Relaxed crystal structures

Ba3BiO6 (P21/c), relaxed in r2SCAN:
{"group": "P2_1/c", "cell": {"a": 6.299, "b": 6.513, "c": 10.95, "beta": 125.03}, "sites": [["Ba", "2a", 0, 0, 0], ["Ba", "4e", 0.2613, 0.044, 0.7459], ["Bi", "2d", 0.5, 0, 0.5], ["O", "4e", 0.1753, 0.053, 0.2792], ["O", "4e", 0.2745, 0.6803, 0.0434], ["O", "4e", 0.3908, 0.2374, 0.0664]]}

Bi12CoO20 (I23), relaxed in r2SCAN:
{"group": "I23", "cell": {"a": 10.188}, "sites": [["Bi", "24f", 0.0163, 0.1765, 0.6817], ["Co", "2a", 0, 0, 0], ["O", "8c", 0.1022, 0.1022, 0.1022], ["O", "8c", 0.3042, 0.3042, 0.3042], ["O", "24f", 0.012, 0.3672, 0.2519]]}

BiCo2O6 (P-31m), relaxed in PBEsol:
{"group": "P-31m", "cell": {"a": 4.869, "c": 4.69}, "sites": [["Bi", "1a", 0, 0, 0], ["Co", "2d", "1/3", "2/3", 0.5], ["O", "6k", 0.3791, 0, 0.2828]]}

BiTi2O6 (P-31m), relaxed in r2SCAN:
{"group": "P-31m", "cell": {"a": 4.968, "c": 9.962}, "sites": [["Bi", "1a", 0, 0, 0], ["Bi", "1b", 0, 0, 0.5], ["Ti", "4h", "1/3", "2/3", 0.2541], ["O", "6k", 0.3947, 0, 0.1387], ["O", "6k", 0.3476, 0, 0.3753]]}

BiTi2O6 (P-31m), relaxed in r2SCAN:
{"group": "P-31m", "cell": {"a": 5.12, "c": 9.408}, "sites": [["Bi", "1a", 0, 0, 0], ["Bi", "1b", 0, 0, 0.5], ["Ti", "4h", "1/3", "2/3", 0.2556], ["O", "6k", 0.3743, 0, 0.1483], ["O", "6k", 0.6571, 0, 0.3724]]}
